Relaxed structures: P-3m1 PtSe2(0001) on Pnma PtSi(011)

13 cells of PtSe2(0001) on 4 of PtSi(011), with [52-70] along [21-1]; the film is strained by +3.2% and −3.7% in the plane and +0.8% along its normal. The learned potential PET-MAD placed the film on the substrate, for up to three pairs of terminations. DFT then relaxed up to 6 Å on each side of the interface, with the rest of the substrate held and the rest of the film rigid, and the same atoms of each slab alone.

The interface (103 Pt, 78 Se and 64 Si atoms), relaxed in r2SCAN+rVV10:
245
Lattice="11.2212 6.9418 0 -11.2212 6.9418 0 0 0 40.32" pbc="T T F"
Si -0.97 3.049 6.988
Si 4.641 3.049 6.988
Si -7.446 6.523 6.993
Si -1.835 6.523 6.993
Si 3.775 6.523 6.993
Si 9.386 6.523 6.993
Si -0.97 9.991 6.988
Si 4.641 9.991 6.988
Pt -5.614 5.12 7.805
Pt -0.003 5.12 7.805
Pt 5.607 5.12 7.805
Pt -8.42 8.592 7.801
Pt -2.809 8.592 7.801
Pt 2.801 8.592 7.801
Pt 8.412 8.592 7.801
Pt -0.003 12.062 7.805
Pt -0.046 1.035 8.04
Pt -2.765 4.506 8.035
Pt 2.845 4.506 8.035
Pt -5.656 7.977 8.04
Pt -0.046 7.977 8.04
Pt 5.565 7.977 8.04
Pt -2.765 11.448 8.035
Pt 2.845 11.448 8.035
Si -4.596 3.086 8.766
Si 1.015 3.086 8.766
Si -9.436 6.557 8.77
Si -3.825 6.557 8.77
Si 1.785 6.557 8.77
Si 7.396 6.557 8.77
Si -4.596 10.027 8.766
Si 1.015 10.027 8.766
Si -1.773 1.318 9.918
Si -6.643 4.788 9.921
Si -1.032 4.788 9.921
Si 4.578 4.788 9.921
Si -7.383 8.26 9.918
Si -1.773 8.26 9.918
Si 3.838 8.26 9.918
Si -1.032 11.73 9.921
Pt -2.805 3.368 10.788
Pt 2.805 3.368 10.788
Pt -5.612 6.839 10.79
Pt -0.002 6.839 10.79
Pt 5.609 6.839 10.79
Pt -2.805 10.31 10.788
Pt 2.805 10.31 10.788
Pt -0.002 13.781 10.79
Pt -8.439 6.256 11.05
Pt -2.829 6.256 11.05
Pt 2.782 6.256 11.05
Pt 8.393 6.256 11.05
Pt 0.022 2.785 11.052
Pt -5.589 9.727 11.052
Pt 0.022 9.727 11.052
Pt 5.632 9.727 11.052
Si 1.81 1.371 11.925
Si -4.616 4.842 11.925
Si 0.995 4.842 11.925
Si 6.605 4.842 11.925
Si -3.8 8.313 11.925
Si 1.81 8.313 11.925
Si 7.421 8.313 11.925
Si 0.995 11.784 11.925
Si -1.804 3.146 12.992
Si 3.809 3.133 12.992
Si -6.631 6.6 12.994
Si -1.013 6.607 12.999
Si 4.591 6.612 12.988
Si 10.213 6.599 12.992
Si -1.788 10.067 12.99
Si 3.796 10.078 12.999
Pt -2.789 12.13 13.844
Pt -0.032 1.724 13.858
Pt -2.781 5.187 13.914
Pt 2.824 5.19 13.876
Pt -5.652 8.654 13.882
Pt -0.016 8.659 13.896
Pt 5.579 8.667 13.878
Pt 2.828 12.129 13.914
Pt -5.61 4.607 14.077
Pt 0.008 4.603 14.096
Pt 5.603 4.608 14.093
Pt -8.432 8.082 14.1
Pt -2.824 8.073 14.088
Pt 2.796 8.078 14.102
Pt 8.402 8.086 14.1
Pt 0.021 11.539 14.092
Si 6.65 6.65 14.928
Si -10.193 6.662 14.949
Si -3.888 10.114 14.934
Si -3.865 3.181 14.965
Si 1.765 3.184 14.97
Si -4.594 6.646 14.985
Si 1.039 6.647 14.962
Si 1.787 10.115 15.041
Si -1.042 1.442 16.139
Si -1.021 8.332 16.149
Si 4.53 8.35 16.148
Si -1.824 11.823 16.107
Si -1.804 4.817 16.192
Si -7.441 4.908 16.191
Si 3.799 4.898 16.18
Si -6.615 8.348 16.189
Pt 0.075 3.462 16.842
Pt -2.843 6.883 16.823
Pt 2.708 6.981 16.842
Pt 5.58 10.403 16.817
Pt 8.331 6.928 16.865
Pt -8.524 6.978 16.858
Pt -5.542 10.39 16.915
Pt 0.018 10.435 16.854
Pt 5.602 6.283 16.999
Pt -2.816 9.749 16.985
Pt -0.083 13.282 17.011
Pt -2.865 2.792 17.071
Pt 2.835 2.868 17.07
Pt -5.619 6.301 17.104
Pt -0.01 6.288 17.074
Pt 2.745 9.84 17.26
Si -3.883 4.839 17.947
Si 7.462 4.907 17.9
Si 0.89 8.389 17.911
Si 6.513 8.376 17.915
Si 1.716 11.946 17.937
Si 0.976 1.471 17.965
Si 1.805 4.944 17.976
Si -4.523 8.333 17.989
Se 6.068 7.322 20.04
Se 2.576 5.815 20.129
Se 0.028 8.599 20.129
Se 3.468 9.823 20.053
Se -2.74 11.419 20.073
Se -1.741 1.264 20.171
Se 1.647 2.199 20.212
Se -4.242 4.052 20.229
Se -0.932 4.933 20.243
Se -6.913 6.636 20.174
Se -3.587 7.7 20.177
Se 0.909 12.383 20.154
Se 5.101 3.341 20.303
Pt 4.019 7.75 21.404
Pt 1.413 10.29 21.426
Pt -1.271 13.028 21.424
Pt -6.368 4.547 21.455
Pt 0.548 6.518 21.486
Pt -8.986 7.084 21.519
Pt 7.465 8.761 21.546
Pt -2.115 9.248 21.472
Pt -0.361 2.821 21.562
Pt 3.102 3.884 21.635
Pt 6.53 4.943 21.576
Pt -5.547 8.202 21.613
Pt -2.887 5.514 21.675
Se 1.99 8.187 22.732
Se -0.681 10.887 22.702
Se 0.15 0.67 22.805
Se 4.537 5.691 22.786
Se 7.91 6.594 22.786
Se -1.473 7.161 22.81
Se 5.389 9.4 22.762
Se 2.785 11.921 22.777
Se -2.359 3.341 22.931
Se 1.038 4.467 22.867
Se -4.987 6.094 22.883
Se -7.627 8.717 22.892
Se -4.079 9.761 22.895
Se -1.9 1.368 25.422
Se 1.553 2.436 25.422
Se 5.006 3.504 25.422
Se -4.489 4.038 25.422
Se -1.037 5.106 25.422
Se 2.416 6.174 25.422
Se -7.079 6.708 25.422
Se 5.869 7.242 25.422
Se -3.626 7.776 25.422
Se -0.174 8.844 25.422
Se 3.279 9.912 25.422
Se -2.763 11.514 25.422
Se 0.69 12.582 25.422
Pt -0.49 2.995 26.735
Pt 2.963 4.063 26.735
Pt -6.532 4.597 26.735
Pt 6.415 5.131 26.735
Pt -3.08 5.665 26.735
Pt 9.868 6.199 26.735
Pt 0.373 6.733 26.735
Pt -9.122 7.267 26.735
Pt 3.826 7.801 26.735
Pt -5.669 8.335 26.735
Pt 7.278 8.869 26.735
Pt -2.216 9.403 26.735
Pt 1.236 10.471 26.735
Se 0.058 0.885 28.047
Se -2.532 3.555 28.047
Se 0.921 4.623 28.047
Se 4.373 5.691 28.047
Se -5.121 6.225 28.047
Se 7.826 6.759 28.047
Se -1.669 7.293 28.047
Se 1.784 8.361 28.047
Se -7.711 8.894 28.047
Se 5.237 9.428 28.047
Se -4.258 9.962 28.047
Se -0.806 11.03 28.047
Se 2.647 12.098 28.047
Se -2.04 1.519 30.752
Se 1.412 2.587 30.752
Se 4.865 3.655 30.752
Se -4.63 4.189 30.752
Se -1.177 5.257 30.752
Se 2.276 6.325 30.752
Se -7.219 6.859 30.752
Se 5.728 7.393 30.752
Se -3.767 7.927 30.752
Se -0.314 8.995 30.752
Se 3.139 10.063 30.752
Se -2.903 11.665 30.752
Se 0.549 12.733 30.752
Pt -0.636 3.154 32.049
Pt 2.816 4.222 32.049
Pt -6.679 4.756 32.049
Pt 6.269 5.29 32.049
Pt -3.226 5.824 32.049
Pt 9.722 6.358 32.049
Pt 0.227 6.892 32.049
Pt -9.268 7.426 32.049
Pt 3.679 7.96 32.049
Pt -5.815 8.494 32.049
Pt 7.132 9.028 32.049
Pt -2.363 9.562 32.049
Pt 1.09 10.63 32.049
Se -0.094 1.047 33.368
Se 3.358 2.115 33.368
Se -2.684 3.717 33.368
Se 0.769 4.785 33.368
Se 4.221 5.853 33.368
Se -5.273 6.387 33.368
Se 7.674 6.921 33.368
Se -1.821 7.455 33.368
Se 1.632 8.523 33.368
Se 5.085 9.591 33.368
Se -4.41 10.125 33.368
Se -0.958 11.193 33.368
Se 2.495 12.261 33.368

The strained slab of P-3m1 PtSe2(0001) alone (39 Pt and 78 Se atoms), relaxed in r2SCAN+rVV10:
117
Lattice="11.2212 6.9418 0 -11.2212 6.9418 0 0 0 26.88" pbc="T T F"
Se -1.798 1.243 6.815
Se 1.655 2.312 6.814
Se 5.106 3.38 6.813
Se -4.388 3.914 6.814
Se -0.936 4.982 6.813
Se 2.518 6.05 6.813
Se -6.978 6.584 6.813
Se 5.97 7.118 6.812
Se -3.526 7.652 6.813
Se -0.072 8.72 6.813
Se 3.381 9.788 6.814
Se -2.662 11.39 6.811
Se 0.79 12.457 6.813
Pt -0.393 2.877 8.128
Pt 3.058 3.945 8.128
Pt -6.436 4.479 8.128
Pt 6.511 5.013 8.127
Pt -2.984 5.548 8.128
Pt 0.47 6.615 8.128
Pt -9.027 7.147 8.128
Pt 3.922 7.683 8.128
Pt -5.574 8.216 8.127
Pt 7.374 8.75 8.128
Pt -2.12 9.285 8.127
Pt 1.332 10.353 8.128
Pt -1.258 13.021 8.128
Se 0.145 0.772 9.423
Se -2.444 3.443 9.423
Se 1.008 4.511 9.425
Se 4.462 5.578 9.424
Se -5.033 6.113 9.425
Se 7.914 6.645 9.424
Se -1.58 7.18 9.424
Se 1.873 8.248 9.424
Se -7.624 8.781 9.423
Se 5.325 9.316 9.424
Se -4.17 9.85 9.424
Se -0.717 10.918 9.425
Se 2.735 11.986 9.424
Se -1.961 1.409 12.123
Se 1.491 2.478 12.123
Se 4.944 3.545 12.123
Se -4.551 4.079 12.123
Se -1.098 5.147 12.123
Se 2.354 6.215 12.123
Se -7.14 6.749 12.123
Se 5.807 7.283 12.123
Se -3.688 7.817 12.123
Se -0.235 8.885 12.123
Se 3.218 9.953 12.123
Se -2.825 11.555 12.123
Se 0.628 12.623 12.123
Pt -0.552 3.036 13.436
Pt 2.901 4.104 13.436
Pt -6.594 4.638 13.436
Pt 6.354 5.172 13.436
Pt -3.141 5.706 13.436
Pt 9.806 6.24 13.436
Pt 0.312 6.774 13.436
Pt -9.183 7.308 13.436
Pt 3.764 7.842 13.436
Pt -5.731 8.376 13.436
Pt 7.217 8.91 13.436
Pt -2.278 9.444 13.436
Pt 1.175 10.512 13.436
Se -0.004 0.926 14.748
Se -2.593 3.596 14.748
Se 0.859 4.664 14.748
Se 4.312 5.732 14.748
Se -5.183 6.266 14.748
Se 7.765 6.8 14.748
Se -1.73 7.334 14.748
Se 1.722 8.402 14.748
Se -7.772 8.936 14.748
Se 5.175 9.47 14.748
Se -4.32 10.004 14.748
Se -0.867 11.072 14.748
Se 2.586 12.139 14.748
Se -2.102 1.56 17.453
Se 1.351 2.628 17.453
Se 4.804 3.696 17.453
Se -4.691 4.23 17.453
Se -1.239 5.298 17.453
Se 2.214 6.366 17.453
Se -7.281 6.9 17.453
Se 5.667 7.434 17.453
Se -3.828 7.968 17.453
Se -0.375 9.036 17.453
Se 3.077 10.104 17.453
Se -2.965 11.706 17.453
Se 0.488 12.774 17.453
Pt -0.698 3.195 18.75
Pt 2.755 4.263 18.75
Pt -6.74 4.797 18.75
Pt 6.207 5.331 18.75
Pt -3.287 5.865 18.75
Pt 9.66 6.399 18.75
Pt 0.165 6.933 18.75
Pt -9.33 7.467 18.75
Pt 3.618 8.001 18.75
Pt -5.877 8.535 18.75
Pt 7.071 9.069 18.75
Pt -2.424 9.603 18.75
Pt 1.028 10.671 18.75
Se -0.156 1.089 20.069
Se 3.297 2.156 20.069
Se -2.745 3.758 20.069
Se 0.707 4.826 20.069
Se 4.16 5.894 20.069
Se -5.335 6.428 20.069
Se 7.613 6.962 20.069
Se -1.882 7.496 20.069
Se 1.57 8.564 20.069
Se 5.023 9.632 20.069
Se -4.472 10.166 20.069
Se -1.019 11.234 20.069
Se 2.434 12.302 20.069
